Relaxed structures from a DFT study of N on O's site next to a vacancy of Ga in Ga2O3 (C2/m); on the Ga site with 4 O at a mean 1.84 Å and the O site with 3 Ga at a mean 1.87 Å

They can include metastable forms, forms that only their symmetry keeps from distorting, and reference structures, such as a clean host or a free molecule. Many lattices were held, and may come from another functional. Learned potentials proposed many of the starting structures, and made any amorphous part.

A supercell with the defect (67 Ga, 1 N and 101 O atoms, charge -1, net moment 1 μB), relaxed in HSE06:
169
Lattice="-3.3507 -4.5598 -11.2842 -1.3888 -12.1593 5.641 -10.8679 6.0797 -5.6454" pbc="T T T"
Ga -13.533 1.535 -15.293
O -13.088 -4.597 -13.508
O -13.039 -1.53 -13.515
O -13.083 1.534 -13.527
Ga -10.154 -3.014 -12.925
Ga -10.141 0.02 -12.913
O -9.17 -1.505 -12.652
O -9.2 -4.551 -12.642
Ga -13.422 -3.063 -12.376
Ga -13.406 -0.005 -12.39
Ga -13.417 -6.105 -12.338
O -11.559 0.011 -11.751
O -11.539 -3.066 -11.681
O -11.521 -6.097 -11.644
O -5.395 -4.568 -11.649
O -13.615 -1.554 -11
O -13.584 -7.613 -10.93
O -7.484 -6.05 -10.908
O -13.588 -4.594 -10.947
O -7.46 -3.024 -10.898
Ga -11.739 -1.566 -10.32
Ga -11.766 1.484 -10.277
Ga -11.666 -10.646 -10.244
Ga -11.682 -7.602 -10.237
Ga -5.566 -6.057 -10.241
Ga -11.691 -4.553 -10.223
Ga -5.57 -3.022 -10.236
O -9.753 -7.584 -9.92
O -3.63 -6.077 -9.929
O -9.783 -4.481 -9.887
O -9.919 -1.48 -9.803
Ga -8.75 -9.097 -9.624
Ga -8.818 -6.015 -9.614
Ga -8.805 -2.885 -9.598
O -10 1.461 -9.629
O -12.081 -0.074 -9.216
O -11.966 -12.149 -9.078
O -12.005 -9.125 -9.091
O -5.904 -7.599 -9.085
O -12.011 -6.087 -9.082
O -5.875 -4.557 -9.083
O -12.152 -3.074 -9.09
O -5.884 -1.516 -9.059
O -12.202 3.047 -9.106
Ga -10.319 -0.104 -8.415
O -8.219 -12.132 -7.933
O -8.319 -9.122 -7.847
O -8.339 -6.079 -7.846
O -8.229 -3.043 -7.847
O -8.532 0.047 -7.728
Ga -5.43 -10.663 -7.36
Ga -11.547 -2.949 -7.358
Ga -11.561 -9.108 -7.309
Ga -5.443 -7.613 -7.312
Ga -11.54 -6.042 -7.312
Ga -5.437 -4.563 -7.309
Ga -5.433 -1.518 -7.297
Ga -11.705 2.917 -7.347
O -4.459 -12.201 -7.07
O -4.451 -9.135 -7.068
O -10.472 -1.545 -7.081
O -10.57 -10.611 -6.988
O -10.583 -7.583 -7.02
O -4.455 -6.092 -7.039
O -10.578 -4.514 -7.028
O -4.457 -3.04 -7.015
N -11.347 1.062 -6.968
O -10.625 4.42 -7.038
Ga -8.645 -13.607 -6.655
Ga -8.64 -10.681 -6.659
Ga -8.679 -7.615 -6.682
Ga -8.663 -4.548 -6.717
Ga -2.545 -3.035 -6.719
Ga -8.636 -1.548 -6.647
Ga -8.435 1.49 -6.592
O -6.734 -13.752 -5.997
O -6.713 -10.559 -6.04
O -12.92 -9.123 -6.031
O -6.778 -7.595 -6.011
O -12.884 -6.083 -6.016
O -6.762 -4.574 -5.999
O -12.872 -3.015 -6.011
O -6.753 -1.501 -5.979
O -6.642 1.527 -5.979
O -8.721 -12.143 -5.418
O -8.849 -9.151 -5.255
O -8.834 -6.101 -5.283
O -2.75 -4.557 -5.334
O -8.793 -3.06 -5.261
O -2.698 -1.506 -5.306
O -8.793 2.996 -5.289
O -8.765 0.04 -5.176
Ga -7.038 -12.152 -4.575
Ga -6.929 -9.127 -4.623
Ga -13.058 -7.66 -4.594
Ga -6.938 -6.088 -4.609
Ga -6.915 -3.047 -4.588
Ga -6.856 3.068 -4.569
Ga -6.891 -0.01 -4.524
O -5.035 -15.19 -4.281
O -5.066 -12.147 -4.289
O -5.011 -9.097 -4.258
O -11.151 -7.725 -4.26
O -5.021 -6.077 -4.259
O -11.134 -4.63 -4.274
O -5.012 -3.026 -4.263
O -11.119 -1.573 -4.309
O -4.984 0.015 -4.254
O -11.101 1.564 -4.251
Ga -4.074 -13.659 -3.997
Ga -4.056 -10.64 -4.003
Ga -10.204 -9.338 -3.971
Ga -4.005 -7.588 -3.993
Ga -10.178 -6.192 -3.996
Ga -4.033 -4.552 -3.993
Ga -10.145 -3.106 -3.988
Ga -4.002 -1.512 -3.976
Ga -10.191 -0.009 -4.005
Ga -10.127 3.068 -3.991
O -7.283 -7.608 -3.452
O -7.245 -10.612 -3.418
O -7.28 -4.566 -3.443
O -7.247 -1.537 -3.409
O -7.202 1.552 -3.428
O -3.58 -13.676 -2.231
O -3.596 -10.643 -2.217
O -9.76 -9.205 -2.172
O -3.572 -7.552 -2.203
O -9.729 -6.151 -2.214
O -3.625 -4.538 -2.201
O -9.718 -3.085 -2.208
O -3.619 -1.491 -2.19
O -3.59 1.55 -2.182
Ga -6.716 -10.626 -1.674
Ga -6.845 -7.618 -1.685
Ga -6.856 -4.553 -1.671
Ga -6.818 -1.517 -1.633
O -5.806 -12.173 -1.368
O -5.778 -9.083 -1.368
O -5.887 -6.083 -1.388
O -11.956 -4.65 -1.385
O -5.852 -3.053 -1.35
Ga -3.902 -12.169 -1.054
Ga -3.86 -9.106 -1.078
Ga -10.09 -7.661 -1.065
Ga -4.018 -6.047 -1.118
Ga -10.061 -4.61 -1.059
Ga -3.951 -3.001 -1.035
Ga -3.943 0.042 -1.019
O -1.443 -5.588 -0.589
O -8.163 -7.628 -0.376
O -8.182 -4.578 -0.372
O -2.107 -2.939 -0.341
O -3.958 -7.497 0.323
O -10.219 -6.12 0.349
O -4.039 -4.623 0.341
O -4.056 -10.624 0.364
Ga -2.172 -10.71 1.041
Ga -2.129 -4.491 1.003
Ga -2.143 -7.731 1.124
O -6.334 -9.078 1.336
O -6.387 -6.056 1.326
Ga -5.358 -7.549 1.614
Ga -5.387 -10.616 1.682
O -2.401 -6.098 2.085
O -2.529 -12.212 2.203
O -2.518 -9.206 2.225
Ga -2.093 -12.256 3.985
Ga -2.07 -9.196 4.013
